Relaxed point defects in Fe2AlV (R3m)

Each is one defect in a periodic cell, named by the atoms that it adds and removes. Nearby atoms may have rearranged, and its site needn't be the most stable one. Unless it was free, the lattice is the bulk crystal's, which may come from another functional.

One Fe vacancy (Al35Fe69V35, net moment 1.8 μB), relaxed in r2SCAN:
139
Lattice="7.9996 6.9279 0 -9.9995 3.4639 0 -19.999 4.6186 16.3803" pbc="T T T"
V -4.006 2.31 0.891
V 0 2.254 0.863
V -5.996 5.778 0.891
V -1.998 5.767 0.891
V 2 5.773 0.889
V -3.952 9.265 0.864
V -0.048 9.264 0.864
Fe -2.018 1.164 1.543
Fe -7.983 4.63 1.543
Fe 0.001 4.603 1.548
Fe -5.987 8.091 1.548
Fe -1.999 8.062 1.543
Fe 1.986 8.089 1.548
Fe -4 4.619 1.558
Al -10 3.464 2.396
Al -6.005 3.465 2.461
Al -1.998 3.459 2.461
Al -7.997 6.929 2.459
Al -3.997 6.932 2.461
Al 0 6.925 2.459
Al 3.998 6.929 2.459
Fe -9.998 5.765 3.241
Fe -8 9.237 3.247
Fe -3.994 9.243 3.241
Fe -0.008 9.24 3.241
Fe -4.01 2.314 3.253
Fe -5.991 5.779 3.253
Fe -1.999 5.762 3.253
V -11.999 4.617 4.129
V -8.001 4.618 4.129
V -4 4.619 4.136
V -10 8.076 4.131
V -5.994 8.086 4.131
V -1.999 8.084 4.13
V 1.994 8.086 4.131
Fe -10 3.464 4.842
Fe -6.003 3.464 4.862
Fe -11.998 6.925 4.862
Fe -7.998 6.928 4.859
Fe -3.998 6.93 4.862
Fe -0.001 6.926 4.859
Fe -6.001 10.393 4.859
Al -8.002 2.31 5.747
Al -9.999 5.771 5.747
Al -3.998 9.239 5.747
Al -14 5.773 5.752
Al -5.999 5.774 5.752
Al -11.999 9.237 5.752
Al -8 9.237 5.751
Fe -11.999 4.618 6.542
Fe -8.001 4.618 6.541
Fe -14 8.083 6.546
Fe -10 8.081 6.543
Fe -5.999 8.083 6.543
Fe -2 8.083 6.543
Fe -8.001 11.547 6.543
Al -10 3.464 7.359
Al -16 6.928 7.364
Al -11.999 6.927 7.364
Al -7.999 6.928 7.362
Al -3.999 6.929 7.364
Al -10 10.392 7.363
Al -6 10.392 7.363
Fe -18 5.773 8.239
Fe -14 5.773 8.24
Fe -10 5.773 8.238
Fe -15.999 9.238 8.239
Fe -11.999 9.237 8.241
Fe -7.999 9.237 8.239
Fe -3.998 9.238 8.239
V -16 4.619 8.987
V -11.999 4.618 8.987
V -18 8.082 8.986
V -13.999 8.083 8.988
V -10 8.083 8.987
V -5.998 8.083 8.987
V -11.999 11.547 8.99
Fe -13.997 3.464 9.859
Fe -19.999 6.928 9.859
Fe -16 6.927 9.859
Fe -12 6.93 9.859
Fe -8 6.928 9.857
Fe -13.999 10.392 9.86
Fe -10 10.393 9.86
Al -13.999 5.773 10.648
Al -10 5.774 10.646
Al -16 9.236 10.646
Al -7.998 9.238 10.646
Al -18.001 5.771 10.651
Al -12 9.24 10.651
Al -13.997 12.701 10.651
Fe -15.998 4.618 11.49
Fe -21.998 8.084 11.49
Fe -18.002 8.08 11.486
Fe -14.001 8.082 11.49
Fe -10 8.086 11.486
Fe -15.996 11.546 11.487
Fe -11.999 11.547 11.508
V -23.994 6.925 12.257
V -20 6.926 12.259
V -16.005 6.925 12.257
V -11.999 6.934 12.257
V -17.999 10.392 12.251
V -13.997 10.393 12.259
V -10.001 10.394 12.259
Fe -21.991 5.771 13.124
Fe -18.005 5.768 13.124
Fe -13.999 5.773 13.119
Fe -20 9.248 13.112
Fe -16.009 9.231 13.113
Fe -12.001 9.245 13.124
Fe -17.989 12.696 13.112
Al -25.997 8.081 13.916
Al -21.998 8.085 13.916
Al -18.003 8.078 13.913
Al -14.002 8.082 13.916
Al -15.994 11.546 13.913
Al -20.001 11.552 13.913
Al -11.999 11.547 13.984
Fe -23.985 6.921 14.813
Fe -20 6.948 14.819
Fe -16.012 6.919 14.813
Fe -22 10.408 14.813
Fe -17.999 10.392 14.803
Fe -14.017 10.381 14.819
Fe -19.981 13.846 14.819
V -21.95 5.746 15.527
V -18.048 5.745 15.527
V -23.999 9.237 15.499
V -20.001 9.243 15.498
V -16.003 9.232 15.498
V -17.993 12.7 15.498
V -21.999 12.757 15.527
Fe -25.99 8.083 16.374
Fe -22.004 8.09 16.373
Fe -17.995 8.09 16.372
Fe -24.003 11.538 16.374
Fe -19.994 11.539 16.372
Fe -16.008 11.546 16.372
